Relaxed structures from a DFT study of these cases:
- tetrakis(dimethylamido)hafnium adsorbed on a full inhibitor layer of trimethoxy(propyl)silane (bound by Si(nPr)(OMe)3 → SiC5H13O2* + CH3O*; 1.7 per nm²) on bare TiN(100)
- the reaction [CH3O]* + Hf(NMe2)4 → NMe2* + [CH3O]Hf(NMe2)3 (Hf(NMe2)4 = tetrakis(dimethylamido)hafnium) at a full inhibitor layer of trimethoxy(propyl)silane (bound by Si(nPr)(OMe)3 → SiC5H13O2* + CH3O*; 1.7 per nm²) on bare TiN(100)
- tetrakis(dimethylamido)hafnium adsorbed on a full inhibitor layer of trimethoxy(propyl)silane (bound by Si(nPr)(OMe)3 → SiC5H13O2* + CH3O*; 1.7 per nm²), less one molecule per cell, on bare TiN(100)
- the reaction [CH3O]* + Hf(NMe2)4 → NMe2* + [CH3O]Hf(NMe2)3 (Hf(NMe2)4 = tetrakis(dimethylamido)hafnium) at a full inhibitor layer of trimethoxy(propyl)silane (bound by Si(nPr)(OMe)3 → SiC5H13O2* + CH3O*; 1.7 per nm²), less one molecule per cell, on bare TiN(100)

They can include metastable forms and reference structures, such as a clean host or a free molecule. Learned potentials proposed many of the starting structures, and made any amorphous part.

A slab (C26H72HfN84O9Si3Ti80), relaxed in r2SCAN+rVV10 with the first 80 atoms held:
275
Lattice="13.3585 0 0 0 13.3585 0 0 0 30" pbc="T T F"
N 0 0 6
N 6.679 0 6
Ti 4.676 0.668 6
Ti 11.355 0.668 6
N 2.672 1.336 6
N 9.351 1.336 6
Ti 0.668 2.004 6
Ti 7.347 2.004 6
N 5.343 2.672 6
N 12.023 2.672 6
Ti 3.34 3.34 6
Ti 10.019 3.34 6
N 1.336 4.008 6
N 8.015 4.008 6
Ti 6.011 4.676 6
Ti 12.691 4.676 6
N 4.008 5.343 6
N 10.687 5.343 6
Ti 2.004 6.011 6
Ti 8.683 6.011 6
N 0 6.679 6
N 6.679 6.679 6
Ti 4.676 7.347 6
Ti 11.355 7.347 6
N 2.672 8.015 6
N 9.351 8.015 6
Ti 0.668 8.683 6
Ti 7.347 8.683 6
N 5.343 9.351 6
N 12.023 9.351 6
Ti 3.34 10.019 6
Ti 10.019 10.019 6
N 1.336 10.687 6
N 8.015 10.687 6
Ti 6.011 11.355 6
Ti 12.691 11.355 6
N 4.008 12.023 6
N 10.687 12.023 6
Ti 2.004 12.691 6
Ti 8.683 12.691 6
Ti 0 0 8.112
Ti 6.679 0 8.112
N 4.676 0.668 8.112
N 11.355 0.668 8.112
Ti 2.672 1.336 8.112
Ti 9.351 1.336 8.112
N 0.668 2.004 8.112
N 7.347 2.004 8.112
Ti 5.343 2.672 8.112
Ti 12.023 2.672 8.112
N 3.34 3.34 8.112
N 10.019 3.34 8.112
Ti 1.336 4.008 8.112
Ti 8.015 4.008 8.112
N 6.011 4.676 8.112
N 12.691 4.676 8.112
Ti 4.008 5.343 8.112
Ti 10.687 5.343 8.112
N 2.004 6.011 8.112
N 8.683 6.011 8.112
Ti 0 6.679 8.112
Ti 6.679 6.679 8.112
N 4.676 7.347 8.112
N 11.355 7.347 8.112
Ti 2.672 8.015 8.112
Ti 9.351 8.015 8.112
N 0.668 8.683 8.112
N 7.347 8.683 8.112
Ti 5.343 9.351 8.112
Ti 12.023 9.351 8.112
N 3.34 10.019 8.112
N 10.019 10.019 8.112
Ti 1.336 10.687 8.112
Ti 8.015 10.687 8.112
N 6.011 11.355 8.112
N 12.691 11.355 8.112
Ti 4.008 12.023 8.112
Ti 10.687 12.023 8.112
N 2.004 12.691 8.112
N 8.683 12.691 8.112
Ti 3.345 10.004 10.115
N 6.672 0.001 10.228
Ti 4.661 0.681 10.237
Ti 11.39 0.657 10.197
N 9.355 1.33 10.23
Ti 0.69 1.965 10.201
Ti 7.334 1.997 10.184
N 12.037 2.671 10.227
Ti 3.346 3.329 10.218
Ti 10.012 3.335 10.223
N 1.338 4.006 10.233
N 7.999 4.001 10.236
Ti 5.976 4.67 10.211
Ti 12.694 4.691 10.217
N 10.691 5.347 10.229
Ti 2.028 6.038 10.243
Ti 8.69 6.004 10.217
N 0.011 6.674 10.234
N 6.671 6.677 10.229
Ti 11.369 7.349 10.21
Ti 4.653 7.353 10.224
N 9.348 8.014 10.238
Ti 7.32 8.691 10.222
N 5.328 9.354 10.242
N 12.032 9.355 10.241
Ti 10.044 10.006 10.211
N 8.022 10.684 10.226
Ti 6.001 11.358 10.231
Ti 12.708 11.359 10.224
N 10.691 12.022 10.223
Ti 1.982 12.719 10.224
Ti 8.673 12.698 10.208
N 2.674 1.337 10.269
N 5.342 2.669 10.251
N 4.004 5.344 10.264
N 2.673 8.033 10.262
Ti 0.663 8.67 10.256
N 1.352 10.687 10.261
N 3.991 12.014 10.252
N 0.003 13.353 10.26
Ti 9.44 1.32 12.202
Ti 12.036 2.687 12.202
Ti 1.358 4.009 12.212
Ti 8.042 4.087 12.216
Ti 10.654 5.244 12.208
Ti 6.663 6.654 12.212
Ti 9.241 8.034 12.218
Ti 1.29 10.714 12.249
Ti 8.044 10.7 12.207
Ti 10.679 12.011 12.211
Ti 4.006 12.088 12.233
N 4.674 0.657 12.349
N 11.34 0.68 12.323
N 0.661 2.029 12.308
Ti 5.228 2.718 12.286
N 3.335 3.348 12.322
N 6.031 4.665 12.317
Ti 0.086 6.628 12.271
N 4.68 7.365 12.32
Ti 2.634 7.922 12.329
Ti 5.476 9.347 12.303
Ti 12.046 9.456 12.279
N 8.705 12.691 12.347
Ti 6.676 13.221 12.261
N 10.025 3.325 12.401
N 12.688 4.659 12.363
N 2.006 5.997 12.415
N 8.676 6.007 12.404
N 0.664 8.688 12.373
N 7.351 8.681 12.4
N 10.013 10.012 12.359
N 6.013 11.344 12.381
N 12.698 11.355 12.384
N 1.997 12.695 12.371
Ti 13.31 0.019 12.537
Ti 2.64 1.309 12.514
Ti 4.02 5.37 12.487
N 7.405 2.016 12.699
N 11.291 7.309 12.652
N 3.295 10.129 12.932
Si 7.116 1.762 14.346
Si 11.602 7.426 14.31
O 2.663 1.505 14.399
O 4.235 5.391 14.395
O 6.717 0.13 14.457
N 13.075 0.2 14.515
O 11.912 9.052 14.506
O 5.227 9.395 14.521
Si 3.579 9.679 14.538
H 11.679 1.777 14.571
O 13.07 6.665 14.576
H 5.682 6.841 14.612
O 2.771 8.227 14.605
O 5.744 2.631 14.651
H 1.019 2.699 14.726
H 10.719 12.332 14.743
H 2.605 3.508 14.901
H 1.009 11.98 14.893
H 4.705 0.109 14.989
H 9.34 3.856 15.046
H 6.213 5.173 14.956
C 5.361 5.87 15.034
H 9.966 10.732 14.957
H 8.962 12.21 14.998
C 2.058 2.564 15.064
H 12.425 4.755 15.147
H 0.817 5.026 15.103
H 6.924 8.451 15.131
H 5.585 11.915 15.063
C 12.269 1.138 15.241
H 9.732 6.106 15.212
H 0.431 9.501 15.223
H 9.288 1.378 15.347
H 8.997 8.533 15.342
C 9.928 11.777 15.279
C 5.65 12.985 15.259
C 13.219 5.478 15.36
H 2.453 6.387 15.418
C 0.512 12.792 15.425
C 6.248 9.226 15.488
H 3.066 11.783 15.545
C 8.429 2 15.64
C 10.383 6.892 15.615
C 12.747 9.536 15.551
H 6.817 10.156 15.598
C 2.533 7.417 15.752
H 12.455 10.559 15.775
H 1.3 0.033 15.915
H 11.542 0.637 15.91
H 12.867 1.799 15.893
C 5.126 2.79 15.933
H 4.539 3.703 15.9
C 8.906 3.417 15.954
C 3.123 10.781 15.987
H 4.465 1.948 16.135
H 5.177 6.045 16.109
H 2.021 2.383 16.151
H 8.053 4.052 16.223
C 9.52 8.032 16.167
H 13.259 12.341 16.232
H 1.616 7.742 16.251
H 2.085 10.549 16.258
H 5.866 13.15 16.319
H 13.214 5.732 16.424
H 10.933 6.431 16.444
H 3.369 7.482 16.45
H 5.839 8.929 16.454
H 12.628 8.927 16.453
H 8.055 1.52 16.558
H 10.162 8.802 16.611
H 5.892 2.866 16.711
O 10.131 11.887 16.658
H 10.831 2.877 16.784
H 7.805 6.838 16.751
C 9.937 3.432 17.076
H 5.004 11.037 17.053
C 8.519 7.534 17.2
H 10.239 4.448 17.339
C 3.948 10.881 17.283
H 7.958 8.358 17.65
H 7.476 11.491 17.631
H 4.237 8.783 17.821
H 3.625 11.784 17.812
H 12.719 0.287 18.017
H 9.537 2.956 17.976
H 9.032 7.002 18.005
C 3.811 9.7 18.234
H 0.392 9.786 18.28
H 11.861 8.133 18.496
H 2.761 9.496 18.46
Hf 10.458 11.702 18.535
H 12.073 1.807 18.633
H 6.918 10.174 18.681
C 7.376 11.175 18.673
H 0.126 11.445 18.836
C 12.309 0.768 18.91
N 11.791 10.203 18.973
C 13.222 10.401 19.028
H 10.35 8.698 19.227
C 11.435 8.828 19.241
H 4.324 9.9 19.177
H 6.664 11.854 19.167
N 8.667 11.181 19.323
N 11.142 0.064 19.398
H 13.109 0.803 19.666
H 0.277 10.131 20.013
H 11.803 8.499 20.225
H 10.283 1.751 20.343
C 10.583 0.715 20.563
C 8.595 10.748 20.704
H 8.199 9.725 20.789
H 9.697 0.183 20.919
H 9.589 10.753 21.165
H 7.948 11.404 21.305
H 11.306 0.758 21.392

A slab (C19H51N81O8Si3Ti80), relaxed in r2SCAN+rVV10 with the first 80 atoms held:
242
Lattice="13.3585 0 0 0 13.3585 0 0 0 30" pbc="T T F"
N 0 0 6
N 6.679 0 6
Ti 4.676 0.668 6
Ti 11.355 0.668 6
N 2.672 1.336 6
N 9.351 1.336 6
Ti 0.668 2.004 6
Ti 7.347 2.004 6
N 5.343 2.672 6
N 12.023 2.672 6
Ti 3.34 3.34 6
Ti 10.019 3.34 6
N 1.336 4.008 6
N 8.015 4.008 6
Ti 6.011 4.676 6
Ti 12.691 4.676 6
N 4.008 5.343 6
N 10.687 5.343 6
Ti 2.004 6.011 6
Ti 8.683 6.011 6
N 0 6.679 6
N 6.679 6.679 6
Ti 4.676 7.347 6
Ti 11.355 7.347 6
N 2.672 8.015 6
N 9.351 8.015 6
Ti 0.668 8.683 6
Ti 7.347 8.683 6
N 5.343 9.351 6
N 12.023 9.351 6
Ti 3.34 10.019 6
Ti 10.019 10.019 6
N 1.336 10.687 6
N 8.015 10.687 6
Ti 6.011 11.355 6
Ti 12.691 11.355 6
N 4.008 12.023 6
N 10.687 12.023 6
Ti 2.004 12.691 6
Ti 8.683 12.691 6
Ti 0 0 8.112
Ti 6.679 0 8.112
N 4.676 0.668 8.112
N 11.355 0.668 8.112
Ti 2.672 1.336 8.112
Ti 9.351 1.336 8.112
N 0.668 2.004 8.112
N 7.347 2.004 8.112
Ti 5.343 2.672 8.112
Ti 12.023 2.672 8.112
N 3.34 3.34 8.112
N 10.019 3.34 8.112
Ti 1.336 4.008 8.112
Ti 8.015 4.008 8.112
N 6.011 4.676 8.112
N 12.691 4.676 8.112
Ti 4.008 5.343 8.112
Ti 10.687 5.343 8.112
N 2.004 6.011 8.112
N 8.683 6.011 8.112
Ti 0 6.679 8.112
Ti 6.679 6.679 8.112
N 4.676 7.347 8.112
N 11.355 7.347 8.112
Ti 2.672 8.015 8.112
Ti 9.351 8.015 8.112
N 0.668 8.683 8.112
N 7.347 8.683 8.112
Ti 5.343 9.351 8.112
Ti 12.023 9.351 8.112
N 3.34 10.019 8.112
N 10.019 10.019 8.112
Ti 1.336 10.687 8.112
Ti 8.015 10.687 8.112
N 6.011 11.355 8.112
N 12.691 11.355 8.112
Ti 4.008 12.023 8.112
Ti 10.687 12.023 8.112
N 2.004 12.691 8.112
N 8.683 12.691 8.112
Ti 3.345 10.004 10.116
N 6.672 0.002 10.229
Ti 4.662 0.681 10.238
Ti 11.392 0.658 10.197
N 9.355 1.33 10.232
Ti 0.69 1.964 10.2
Ti 7.333 1.997 10.181
N 12.037 2.671 10.228
Ti 3.346 3.329 10.216
Ti 10.011 3.336 10.224
N 1.338 4.006 10.232
N 8 4.001 10.236
Ti 5.977 4.669 10.211
Ti 12.694 4.691 10.218
N 10.691 5.347 10.229
Ti 2.028 6.038 10.242
Ti 8.691 6.005 10.218
N 0.011 6.674 10.232
N 6.671 6.677 10.229
Ti 11.368 7.349 10.206
Ti 4.654 7.354 10.223
N 9.348 8.014 10.238
Ti 7.321 8.692 10.223
N 5.329 9.354 10.242
N 12.03 9.356 10.24
Ti 10.042 10.004 10.21
N 8.023 10.685 10.228
Ti 6.002 11.358 10.231
Ti 12.708 11.358 10.22
N 10.69 12.022 10.231
Ti 1.98 12.72 10.224
Ti 8.671 12.698 10.209
N 2.674 1.337 10.268
N 5.343 2.67 10.251
N 4.005 5.345 10.263
N 2.672 8.034 10.26
Ti 0.662 8.67 10.256
N 1.352 10.687 10.259
N 3.99 12.015 10.252
N 0.003 13.353 10.26
Ti 9.441 1.318 12.206
Ti 12.038 2.688 12.202
Ti 1.359 4.011 12.21
Ti 8.042 4.086 12.216
Ti 10.653 5.244 12.208
Ti 6.663 6.654 12.212
Ti 9.242 8.034 12.22
Ti 1.287 10.715 12.245
Ti 8.046 10.702 12.211
Ti 10.677 12.01 12.216
Ti 4.006 12.09 12.231
N 4.673 0.658 12.348
N 11.342 0.679 12.328
N 0.66 2.028 12.308
Ti 5.225 2.719 12.287
N 3.334 3.349 12.319
N 6.031 4.666 12.316
Ti 0.087 6.628 12.269
N 4.68 7.365 12.319
Ti 2.634 7.922 12.325
Ti 5.477 9.347 12.302
Ti 12.041 9.455 12.276
Ti 6.678 13.221 12.263
N 10.026 3.325 12.401
N 12.688 4.659 12.363
N 2.005 5.998 12.413
N 8.676 6.007 12.404
N 0.663 8.689 12.371
N 7.352 8.681 12.403
N 10.013 10.014 12.367
N 6.012 11.345 12.378
N 12.696 11.352 12.378
N 1.995 12.696 12.37
N 8.706 12.691 12.361
Ti 13.306 0.018 12.548
Ti 2.637 1.311 12.51
Ti 4.019 5.371 12.481
N 7.408 2.016 12.705
N 11.292 7.309 12.657
N 3.294 10.127 12.921
Si 7.099 1.762 14.349
Si 11.616 7.43 14.311
O 2.661 1.515 14.393
O 4.229 5.392 14.391
O 6.71 0.13 14.461
N 13.076 0.165 14.524
O 11.913 9.057 14.503
O 5.22 9.403 14.521
Si 3.572 9.682 14.529
H 11.564 1.623 14.63
O 5.718 2.628 14.63
O 13.085 6.67 14.576
H 5.69 6.825 14.613
O 2.766 8.228 14.598
H 0.949 2.588 14.787
H 2.479 3.52 14.843
H 6.205 5.151 14.945
H 1.1 12.015 14.86
H 4.698 0.103 14.988
H 9.392 3.805 15.002
C 5.36 5.855 15.03
C 2.013 2.543 15.065
H 12.418 4.766 15.14
H 0.811 5.011 15.082
H 5.58 11.909 15.056
H 9.822 6.035 15.245
H 6.894 8.437 15.152
H 8.936 8.418 15.248
H 0.445 9.484 15.194
C 12.191 1.004 15.281
C 5.643 12.978 15.257
H 9.226 1.358 15.428
C 13.223 5.476 15.35
H 2.427 6.386 15.392
C 0.593 12.809 15.408
C 6.203 9.193 15.518
C 12.761 9.594 15.507
H 3.109 11.797 15.527
C 10.411 6.881 15.62
H 12.518 10.647 15.62
C 8.385 2.025 15.664
C 2.536 7.408 15.739
H 6.762 10.118 15.697
H 1.377 0.09 15.844
H 4.446 3.682 15.822
H 11.502 0.413 15.917
C 5.086 2.808 15.902
C 8.901 3.441 15.914
H 12.734 1.678 15.968
C 3.121 10.794 15.97
H 4.477 1.938 16.145
H 8.061 4.121 16.103
H 5.181 6.025 16.107
C 9.467 7.984 16.105
H 2.061 2.4 16.156
H 2.07 10.6 16.214
H 1.638 7.746 16.263
H 0.046 12.351 16.251
H 5.856 13.138 16.319
H 13.233 5.722 16.416
H 3.39 7.444 16.417
H 5.755 8.847 16.45
H 10.979 6.495 16.475
H 10.05 8.809 16.527
H 12.612 9.077 16.461
H 7.963 1.613 16.593
H 5.844 2.968 16.674
H 7.82 6.706 16.705
H 10.747 2.86 16.888
C 9.878 3.493 17.083
C 8.476 7.466 17.139
H 4.98 10.978 17.092
H 10.232 4.508 17.27
C 3.911 10.869 17.288
H 7.851 8.265 17.542
H 4.088 8.765 17.846
H 3.61 11.79 17.799
H 9.404 3.13 17.999
H 9.005 7.004 17.977
C 3.685 9.701 18.238
H 2.619 9.544 18.419
H 4.164 9.884 19.201

A molecule (C7H21HfN3O), relaxed in r2SCAN+rVV10:
33
C7H21HfN3O
C -1.471 -0.253 -3.289
O -0.917 -0.161 -2.017
H -2.451 0.236 -3.323
H -0.826 0.229 -4.033
H -1.603 -1.3 -3.582
Hf -0.12 -0.025 -0.262
C 1.72 2.17 -1.054
N 1.674 0.92 -0.321
C 2.972 0.536 0.184
H 2.402 2.118 -1.916
H 0.728 2.434 -1.438
H 2.054 3.002 -0.418
H 2.905 -0.414 0.717
H 3.374 1.287 0.879
H 3.707 0.422 -0.627
C -2.712 0.667 1.032
N -1.306 1.018 1.012
C -1.013 2.142 1.87
H -2.914 -0.177 0.362
H -3.351 1.502 0.706
H -3.044 0.371 2.038
H 0.049 2.389 1.823
H -1.586 3.037 1.582
H -1.264 1.925 2.919
C -0.189 -2.395 1.844
N 0.192 -1.853 0.56
C 0.832 -2.845 -0.282
H -0.678 -1.629 2.448
H -0.883 -3.243 1.74
H 0.685 -2.76 2.403
H 1.098 -2.417 -1.256
H 1.76 -3.225 0.17
H 0.178 -3.709 -0.472

A slab (C20H56HfN84O6Si2Ti80), relaxed in r2SCAN+rVV10 with the first 80 atoms held:
249
Lattice="13.3585 0 0 0 13.3585 0 0 0 27.5" pbc="T T F"
N 0 0 6
N 6.679 0 6
Ti 4.676 0.668 6
Ti 11.355 0.668 6
N 2.672 1.336 6
N 9.351 1.336 6
Ti 0.668 2.004 6
Ti 7.347 2.004 6
N 5.343 2.672 6
N 12.023 2.672 6
Ti 3.34 3.34 6
Ti 10.019 3.34 6
N 1.336 4.008 6
N 8.015 4.008 6
Ti 6.011 4.676 6
Ti 12.691 4.676 6
N 4.008 5.343 6
N 10.687 5.343 6
Ti 2.004 6.011 6
Ti 8.683 6.011 6
N 0 6.679 6
N 6.679 6.679 6
Ti 4.676 7.347 6
Ti 11.355 7.347 6
N 2.672 8.015 6
N 9.351 8.015 6
Ti 0.668 8.683 6
Ti 7.347 8.683 6
N 5.343 9.351 6
N 12.023 9.351 6
Ti 3.34 10.019 6
Ti 10.019 10.019 6
N 1.336 10.687 6
N 8.015 10.687 6
Ti 6.011 11.355 6
Ti 12.691 11.355 6
N 4.008 12.023 6
N 10.687 12.023 6
Ti 2.004 12.691 6
Ti 8.683 12.691 6
Ti 0 0 8.112
Ti 6.679 0 8.112
N 4.676 0.668 8.112
N 11.355 0.668 8.112
Ti 2.672 1.336 8.112
Ti 9.351 1.336 8.112
N 0.668 2.004 8.112
N 7.347 2.004 8.112
Ti 5.343 2.672 8.112
Ti 12.023 2.672 8.112
N 3.34 3.34 8.112
N 10.019 3.34 8.112
Ti 1.336 4.008 8.112
Ti 8.015 4.008 8.112
N 6.011 4.676 8.112
N 12.691 4.676 8.112
Ti 4.008 5.343 8.112
Ti 10.687 5.343 8.112
N 2.004 6.011 8.112
N 8.683 6.011 8.112
Ti 0 6.679 8.112
Ti 6.679 6.679 8.112
N 4.676 7.347 8.112
N 11.355 7.347 8.112
Ti 2.672 8.015 8.112
Ti 9.351 8.015 8.112
N 0.668 8.683 8.112
N 7.347 8.683 8.112
Ti 5.343 9.351 8.112
Ti 12.023 9.351 8.112
N 3.34 10.019 8.112
N 10.019 10.019 8.112
Ti 1.336 10.687 8.112
Ti 8.015 10.687 8.112
N 6.011 11.355 8.112
N 12.691 11.355 8.112
Ti 4.008 12.023 8.112
Ti 10.687 12.023 8.112
N 2.004 12.691 8.112
N 8.683 12.691 8.112
N 6.687 0.004 10.245
Ti 11.352 0.637 10.208
Ti 4.685 0.681 10.243
N 2.672 1.341 10.238
N 9.347 1.335 10.239
Ti 0.667 1.999 10.209
Ti 7.334 1.997 10.19
N 12.029 2.668 10.234
Ti 10.02 3.333 10.227
Ti 3.362 3.357 10.23
N 1.339 4.006 10.233
N 8.004 3.997 10.243
Ti 5.98 4.664 10.224
Ti 12.695 4.702 10.223
N 10.689 5.347 10.232
Ti 2.018 6.012 10.211
Ti 8.683 6.006 10.229
N 0.008 6.681 10.235
N 6.675 6.676 10.233
Ti 4.668 7.318 10.202
Ti 11.358 7.353 10.206
N 2.671 8.018 10.231
N 9.356 8.02 10.235
Ti 0.645 8.675 10.242
Ti 7.351 8.682 10.212
N 5.346 9.347 10.235
N 12.022 9.352 10.247
Ti 3.344 10.015 10.205
Ti 10.046 10.039 10.222
N 1.333 10.685 10.235
N 8.019 10.685 10.235
Ti 6.014 11.378 10.23
Ti 12.671 11.355 10.228
N 4.005 12.025 10.231
Ti 1.999 12.691 10.215
Ti 8.696 12.691 10.222
N 0.001 13.357 10.224
N 5.345 2.67 10.254
N 4.004 5.343 10.267
N 10.686 12.023 10.265
Ti 2.647 1.307 12.23
Ti 9.454 1.32 12.224
Ti 12.049 2.688 12.214
Ti 1.351 3.983 12.218
Ti 8.044 4.091 12.224
Ti 10.66 5.25 12.215
Ti 6.655 6.668 12.218
Ti 2.685 8.038 12.217
Ti 9.244 8.023 12.222
Ti 5.361 9.366 12.221
Ti 1.37 10.683 12.219
Ti 8.036 10.683 12.218
Ti 3.989 12.015 12.217
Ti 13.34 13.348 12.232
Ti 5.21 2.739 12.303
Ti 0.118 6.631 12.267
N 4.681 7.372 12.33
Ti 12.049 9.481 12.288
N 10.006 10.008 12.342
N 8.681 12.694 12.335
Ti 6.64 13.225 12.285
N 4.667 0.659 12.369
N 11.367 0.684 12.357
N 0.667 2.002 12.37
N 3.314 3.335 12.39
N 10.024 3.332 12.406
N 6.017 4.681 12.362
N 12.696 4.668 12.378
N 2.002 6.023 12.354
N 8.677 6.012 12.401
N 0.677 8.692 12.369
N 7.337 8.68 12.396
N 3.344 10.017 12.372
N 6.004 11.336 12.409
N 12.71 11.362 12.37
N 2.008 12.684 12.377
Ti 3.986 5.392 12.511
Ti 10.658 12.027 12.529
N 7.395 2.019 12.696
N 11.315 7.319 12.652
Si 7.052 1.847 14.341
Si 11.653 7.423 14.309
O 3.924 5.571 14.407
O 10.615 12.005 14.418
H 0.145 12.956 14.435
O 6.808 0.198 14.521
O 13.166 6.746 14.549
O 11.857 9.057 14.524
O 5.561 2.554 14.552
H 8.876 8.018 14.642
H 2.503 0.943 14.732
H 10.016 1.589 14.732
H 2.68 7.181 14.812
H 2.329 11.49 14.893
H 12.863 1.174 14.989
H 2.157 9.724 15.023
H 9.532 10.367 15.049
H 12.845 4.77 15.137
H 10.157 5.685 15.078
C 3.628 6.7 15.142
H 4.417 7.468 15.064
H 8.664 11.925 15.087
H 1.167 5.356 15.176
H 7.688 5.933 15.215
C 9.646 11.447 15.238
C 13.263 0.21 15.331
H 12.781 10.715 15.259
H 4.895 13.311 15.29
H 1.576 2.283 15.437
H 8.406 3.559 15.368
C 0.127 5.623 15.375
H 3.703 10.482 15.388
H 5.979 11.894 15.367
H 4.049 3.515 15.533
C 10.403 6.682 15.476
C 2.612 10.614 15.489
C 5.923 12.979 15.475
C 8.235 2.5 15.617
C 9.113 7.509 15.591
C 12.562 9.699 15.586
C 2.029 1.306 15.668
C 9.582 1.777 15.725
C 5.069 3.197 15.73
H 0.13 9.165 15.808
H 12.45 13.027 15.825
H 10.802 3.531 16.047
H 5.66 4.088 15.952
C 7.899 6.682 15.986
H 7.007 7.304 16.096
N 1.063 0.367 16.18
H 9.434 0.785 16.16
H 3.498 6.459 16.21
H 9.274 8.325 16.302
H 9.914 11.569 16.302
H 2.832 1.461 16.392
H 0.018 5.891 16.429
C 10.589 2.578 16.54
H 10.827 6.501 16.471
H 11.93 9.742 16.475
H 6.223 13.258 16.49
H 5.103 2.5 16.574
H 7.743 2.512 16.6
H 11.533 2.042 16.66
H 8.069 6.156 16.929
N 2.205 10.782 16.864
H 2.095 8.721 17.354
H 10.197 2.803 17.536
H 3.669 9.474 17.661
C 2.582 9.652 17.687
Hf 1.333 12.411 17.708
H 4.31 12.593 17.829
H 11.095 13.041 18.351
H 12.524 0.706 18.543
H 4.55 0.812 18.607
H 11.36 10.574 18.607
N 12.923 11.998 18.634
H 2.302 9.817 18.734
C 4.111 13.167 18.739
H 12.985 9.913 18.849
C 12.055 13.133 18.884
N 2.689 13.226 18.997
C 12.335 10.76 19.085
H 4.658 12.683 19.563
H 11.831 13.251 19.955
C 2.391 0.577 20.222
H 2.748 1.618 20.187
H 12.163 10.762 20.172
H 1.314 0.6 20.404
H 2.865 0.102 21.094
